Relaxed structures from a DFT study of Ge on Sb's site at the intrinsic stacking fault on (111) in AlSb (F-43m)

They can include metastable forms, forms that only their symmetry keeps from distorting, and reference structures, such as a clean host or a free molecule. Many lattices were held, and may come from another functional. Learned potentials proposed many of the starting structures, and made any amorphous part.

A periodic cell with the fault and a point defect at one site (96 Al, 1 Ge and 95 Sb atoms, charge -1), relaxed in r2SCAN:
192
Lattice="13.1117 -7.5701 0 0 15.1401 0 0 0 28.5801" pbc="T T T"
Sb 6.555 -3.782 2.65
Sb 10.934 -3.789 2.647
Sb 0.009 0.006 2.611
Sb 4.362 0.006 2.611
Sb 8.739 0 2.65
Sb 2.186 3.775 2.611
Sb 6.549 3.781 2.647
Sb 10.928 3.788 2.65
Sb 4.369 7.568 2.65
Sb 8.744 7.57 2.65
Sb 2.186 11.364 2.647
Sb 0.002 7.568 2.65
Al 8.745 -5.043 3.534
Al 6.537 -1.25 3.523
Al 10.926 -1.265 3.534
Al 2.186 -1.244 3.531
Al 0.016 2.515 3.531
Al 4.356 2.515 3.531
Al 8.739 2.526 3.534
Al 2.186 6.287 3.523
Al 6.557 6.305 3.534
Al 10.946 6.32 3.522
Al 0.004 10.095 3.534
Al 4.367 10.095 3.534
Sb 8.742 -5.046 6.217
Sb 2.186 -1.26 6.215
Sb 6.553 -1.259 6.209
Sb 10.927 -1.262 6.217
Sb 0.001 2.523 6.215
Sb 4.37 2.523 6.215
Sb 8.741 2.524 6.217
Sb 2.186 6.305 6.209
Sb 6.557 6.308 6.217
Sb 10.931 6.311 6.209
Sb 0.001 10.094 6.217
Sb 4.37 10.094 6.217
Al 10.929 -6.308 7.107
Al 4.37 -2.521 7.107
Al 8.738 -2.521 7.105
Al 2.186 1.262 7.11
Al 6.554 1.262 7.107
Al 10.927 1.262 7.108
Al 0.002 5.045 7.107
Al 4.37 5.045 7.107
Al 8.746 5.049 7.105
Al 2.186 8.828 7.105
Al 6.556 8.832 7.108
Al 0.002 12.619 7.107
Sb 10.927 -6.308 9.788
Sb 4.371 -2.523 9.788
Sb 8.741 -2.523 9.786
Sb 2.186 1.262 9.79
Sb 6.556 1.262 9.788
Sb 10.927 1.262 9.788
Sb 0.001 5.047 9.788
Sb 4.371 5.047 9.788
Sb 8.743 5.048 9.786
Sb 2.186 8.831 9.786
Sb 6.556 8.832 9.788
Sb 0 12.617 9.788
Al 6.556 -3.784 10.689
Al 10.927 -3.784 10.687
Al 0.001 0 10.689
Al 4.371 0 10.689
Al 8.741 0 10.689
Al 2.186 3.785 10.689
Al 6.557 3.786 10.687
Al 10.927 3.786 10.689
Al 0.001 7.57 10.689
Al 4.371 7.57 10.689
Al 8.742 7.57 10.689
Al 2.186 11.355 10.687
Sb 6.556 -3.785 13.379
Sb 10.926 -3.785 13.378
Sb 0 0 13.379
Sb 4.371 0 13.379
Sb 8.741 0 13.379
Sb 2.185 3.785 13.379
Sb 6.556 3.785 13.378
Sb 10.926 3.785 13.379
Sb 0 7.57 13.379
Sb 4.37 7.57 13.379
Sb 8.741 7.57 13.379
Sb 2.185 11.355 13.378
Al 10.926 -6.308 14.284
Al 4.37 -2.524 14.284
Al 8.742 -2.524 14.285
Al 2.185 1.262 14.284
Al 6.556 1.262 14.284
Al 10.926 1.262 14.284
Al 0 5.047 14.284
Al 4.371 5.047 14.284
Al 8.74 5.046 14.285
Al 2.185 8.833 14.285
Al 6.556 8.832 14.284
Al 0 12.617 14.284
Sb 10.927 -6.308 16.971
Sb 4.371 -2.522 16.971
Sb 8.743 -2.524 16.973
Sb 2.186 1.262 16.97
Sb 6.556 1.262 16.971
Sb 10.927 1.262 16.971
Sb 0.001 5.047 16.971
Sb 4.371 5.047 16.971
Sb 8.74 5.046 16.972
Sb 2.186 8.834 16.973
Sb 6.556 8.832 16.971
Sb 0.001 12.618 16.971
Al 6.556 -3.784 17.871
Al 10.929 -3.786 17.876
Al 0.001 0.001 17.873
Al 4.37 0.001 17.873
Al 8.741 0 17.871
Al 2.186 3.785 17.873
Al 6.554 3.784 17.876
Al 10.927 3.786 17.871
Al 0.001 7.57 17.871
Al 4.371 7.57 17.871
Al 8.742 7.57 17.871
Al 2.186 11.358 17.876
Sb 6.556 -3.784 20.544
Sb 0.002 0.002 20.545
Sb 4.368 0.002 20.546
Sb 8.74 0 20.544
Sb 2.185 3.782 20.546
Sb 6.549 3.782 20.55
Sb 10.926 3.786 20.544
Sb 0.001 7.57 20.544
Sb 4.37 7.57 20.544
Sb 8.742 7.57 20.544
Sb 10.933 -3.789 20.55
Sb 2.185 11.363 20.55
Al 8.742 -5.045 21.44
Al 6.553 -1.259 21.443
Al 10.926 -1.262 21.44
Al 8.74 2.525 21.44
Al 2.185 6.305 21.443
Al 6.556 6.308 21.44
Al 10.93 6.311 21.443
Al 0.001 10.094 21.44
Al 4.37 10.094 21.44
Al 2.185 -1.253 21.461
Al 0.007 2.52 21.461
Al 4.364 2.52 21.461
Sb 8.744 -5.047 24.113
Sb 6.547 -1.256 24.115
Sb 10.928 -1.264 24.113
Sb 2.185 -1.224 24.131
Sb 0.032 2.505 24.132
Sb 4.338 2.505 24.131
Sb 8.738 2.523 24.113
Sb 2.185 6.299 24.115
Sb 6.554 6.306 24.113
Sb 10.935 6.314 24.115
Sb 0.001 10.097 24.113
Sb 4.369 10.097 24.113
Al 10.939 -6.296 25.01
Al 8.734 -2.519 24.999
Al 13.108 -2.54 25.01
Al 6.543 1.274 25.01
Al 10.926 1.262 25.001
Al 4.374 5.03 25.01
Al 8.748 5.051 24.999
Al 2.186 8.825 24.999
Al 6.556 8.832 25.001
Al 0.017 12.623 25.01
Al 4.354 12.623 25.01
Al 2.185 1.262 25.199
Sb 10.966 -6.321 27.682
Sb 4.362 -2.481 27.682
Sb 8.74 -2.522 27.674
Sb 6.515 1.249 27.682
Ge 2.184 1.262 27.671
Sb 10.926 1.262 27.676
Sb 0.031 5.019 27.682
Sb 4.339 5.019 27.682
Sb 8.742 5.048 27.674
Sb 2.185 8.831 27.674
Sb 6.556 8.832 27.676
Sb 0.009 12.659 27.682
Al 6.537 -3.771 28.549
Al 10.935 -3.79 28.541
Al 8.72 0.009 28.549
Al 0.165 0.096 28.49
Al 4.205 0.096 28.49
Al 2.185 3.595 28.49
Al 6.547 3.78 28.542
Al 10.945 3.799 28.549
Al 0.003 7.548 28.549
Al 4.368 7.548 28.549
Al 8.762 7.579 28.549
Al 2.185 11.366 28.542
